Relaxed point defects in In4Te3Sb (Pm-3m)

Each is one defect in a periodic cell, named by the atoms that it adds and removes. Nearby atoms may have rearranged, and its site needn't be the most stable one. Unless it was free, the lattice is the bulk crystal's, which may come from another functional.

One interstitial H atom (HIn4SbTe3), relaxed in r2SCAN+rVV10 with the lattice free:
9
Lattice="6.6447 -0.0024 0.0008 0.0022 6.0867 0 -0.0007 0 6.0867" pbc="T T T"
Te 3.543 0.102 2.963
In 6.56 0.101 2.963
Te 0.221 3.147 2.962
In 3.204 3.146 2.963
Sb 0.29 0.103 6.006
In 3.131 0.102 6.006
H 4.948 0.102 6.006
Te 3.543 3.145 6.006
In 6.561 3.144 6.007
